Relaxed structures: Im-3m Li(100) on Pm-3m AuZn(100)

4 cells of Li(100) on 5 of AuZn(100), with [010] along [012]; the film is strained by +1.1% and +1.1% in the plane and −1.5% along its normal. The learned potential PET-MAD placed the film on the substrate, for up to three pairs of terminations. DFT then relaxed up to 6 Å on each side of the interface, with the rest of the substrate held and the rest of the film rigid, and the same atoms of each slab alone.

The interface (Au20Li28Zn20), relaxed in r2SCAN+rVV10:
68
Lattice="3.1399 6.2797 0 -6.2797 3.1399 0 0 0 35.84" pbc="T T F"
Zn -1.574 1.569 6.966
Zn -4.714 4.709 6.966
Zn -1.574 4.709 6.966
Zn 1.566 4.709 6.966
Zn -1.574 7.849 6.966
Au -3.143 3.138 8.34
Au -0.003 3.138 8.34
Au -3.143 6.277 8.34
Au -0.003 6.277 8.34
Au 3.137 6.277 8.34
Zn -1.572 1.57 9.954
Zn -4.711 4.709 9.954
Zn -1.572 4.709 9.954
Zn 1.568 4.709 9.954
Zn -1.572 7.849 9.954
Au -3.142 3.137 11.488
Au -0.002 3.137 11.488
Au -3.142 6.277 11.488
Au -0.002 6.277 11.488
Au 3.138 6.277 11.488
Zn -4.714 4.706 13.039
Zn 1.542 4.708 13.034
Zn -1.544 7.848 13.036
Zn -1.584 1.583 13.054
Zn -1.561 4.692 13.052
Au -3.142 6.288 14.511
Au -3.145 9.405 14.516
Au -0.004 3.121 14.589
Au -3.143 3.156 14.593
Au 0 6.277 14.589
Zn -1.576 1.608 16.131
Zn -4.719 4.71 16.09
Zn -1.565 4.667 16.124
Zn 1.508 4.709 16.066
Zn -1.511 7.84 16.063
Au -3.147 6.308 17.461
Au -3.132 9.377 17.471
Au -3.172 3.088 17.731
Au 0.012 3.195 17.737
Au 0.001 6.276 17.69
Li -1.479 1.5 18.995
Li -4.72 4.714 18.95
Li -1.673 4.781 19.002
Li 1.715 4.688 19.075
Li -1.713 7.844 19.088
Li 0.025 6.255 20.459
Li -0.02 2.97 20.645
Li -3.155 3.3 20.623
Li -5.97 3.139 21.778
Li -3.493 6.298 21.758
Li -2.323 1.569 22.583
Li -0.922 4.716 22.574
Li -0.049 2.359 24.179
Li -3.189 3.929 24.179
Li 1.521 5.498 24.179
Li -1.619 7.068 24.179
Li -2.404 1.575 25.839
Li -5.544 3.145 25.839
Li -0.835 4.715 25.839
Li -3.974 6.285 25.839
Li -0.048 2.364 27.48
Li -3.188 3.934 27.48
Li 1.522 5.504 27.48
Li -1.618 7.074 27.48
Li -2.404 1.579 29.301
Li -5.544 3.149 29.301
Li -0.834 4.719 29.301
Li -3.974 6.288 29.301

The strained slab of Im-3m Li(100) alone (Li28), relaxed in r2SCAN+rVV10:
28
Lattice="3.1399 6.2797 0 -6.2797 3.1399 0 0 0 24" pbc="T T F"
Li -2.414 1.579 6.375
Li -5.554 3.149 6.375
Li -0.844 4.719 6.375
Li -3.984 6.289 6.375
Li -0.059 2.363 8.279
Li -3.199 3.933 8.279
Li 1.511 5.503 8.279
Li -1.629 7.073 8.279
Li -2.414 1.577 10.083
Li -5.554 3.147 10.083
Li -0.844 4.717 10.083
Li -3.984 6.287 10.083
Li -0.059 2.361 12.002
Li -3.199 3.931 12.002
Li 1.511 5.501 12.002
Li -1.629 7.071 12.002
Li -2.414 1.578 13.662
Li -5.554 3.147 13.662
Li -0.845 4.717 13.662
Li -3.984 6.287 13.662
Li -0.058 2.366 15.302
Li -3.198 3.936 15.302
Li 1.512 5.506 15.302
Li -1.628 7.076 15.302
Li -2.414 1.581 17.123
Li -5.554 3.151 17.123
Li -0.844 4.721 17.123
Li -3.984 6.291 17.123

The interface (Au20Li28Zn20), relaxed in r2SCAN+rVV10:
68
Lattice="3.1399 6.2797 0 -6.2797 3.1399 0 0 0 35.84" pbc="T T F"
Au -3.144 3.137 6.89
Au -0.004 3.137 6.89
Au -3.144 6.277 6.89
Au -0.004 6.277 6.89
Au 3.136 6.277 6.89
Zn -1.573 1.57 8.303
Zn -4.713 4.71 8.303
Zn -1.573 4.71 8.303
Zn 1.567 4.71 8.303
Zn -1.573 7.85 8.303
Au 0.002 0.003 9.958
Au -3.138 3.143 9.958
Au 0.002 3.143 9.958
Au -3.138 6.283 9.958
Au 0.002 6.283 9.958
Zn -1.57 1.573 11.503
Zn -4.71 4.713 11.503
Zn -1.57 4.713 11.503
Zn 1.57 4.713 11.503
Zn -1.57 7.852 11.503
Au -3.139 3.146 13.027
Au -0.007 3.144 13.012
Au -3.146 6.282 13.022
Au 0.003 6.285 13.016
Au -3.132 9.413 13.011
Zn -1.559 1.572 14.588
Zn -4.713 4.711 14.599
Zn -1.578 4.741 14.601
Zn 1.559 4.704 14.586
Zn -1.558 7.83 14.602
Au 0.002 3.184 16.116
Au -3.147 9.355 16.093
Au -3.12 3.146 16.154
Au -3.157 6.277 16.206
Au 0.002 6.307 16.172
Zn -1.507 1.554 17.557
Zn -4.78 4.674 17.553
Zn -1.52 4.736 17.643
Zn 1.561 4.725 17.695
Zn -1.598 7.876 17.677
Li -3.098 3.168 18.97
Li -0.043 3.07 19.068
Li -3.173 6.216 19.052
Li 0.043 6.339 19.073
Li -0.002 0.076 19.163
Li 1.504 4.602 20.641
Li -1.342 7.939 20.762
Li -1.771 4.725 20.927
Li -1.449 1.798 21.524
Li -4.697 4.553 21.745
Li 0.073 5.831 22.645
Li -3.069 7.258 22.684
Li 0.855 3.395 24.205
Li -2.285 4.965 24.205
Li 2.425 6.535 24.205
Li -0.715 8.105 24.205
Li -1.5 2.612 25.865
Li -4.64 4.182 25.865
Li 0.069 5.752 25.865
Li -3.07 7.321 25.865
Li 0.856 3.401 27.505
Li -2.284 4.971 27.505
Li 2.426 6.54 27.505
Li -0.714 8.11 27.505
Li -1.5 2.615 29.326
Li -4.64 4.185 29.326
Li 0.07 5.755 29.326
Li -3.07 7.325 29.326
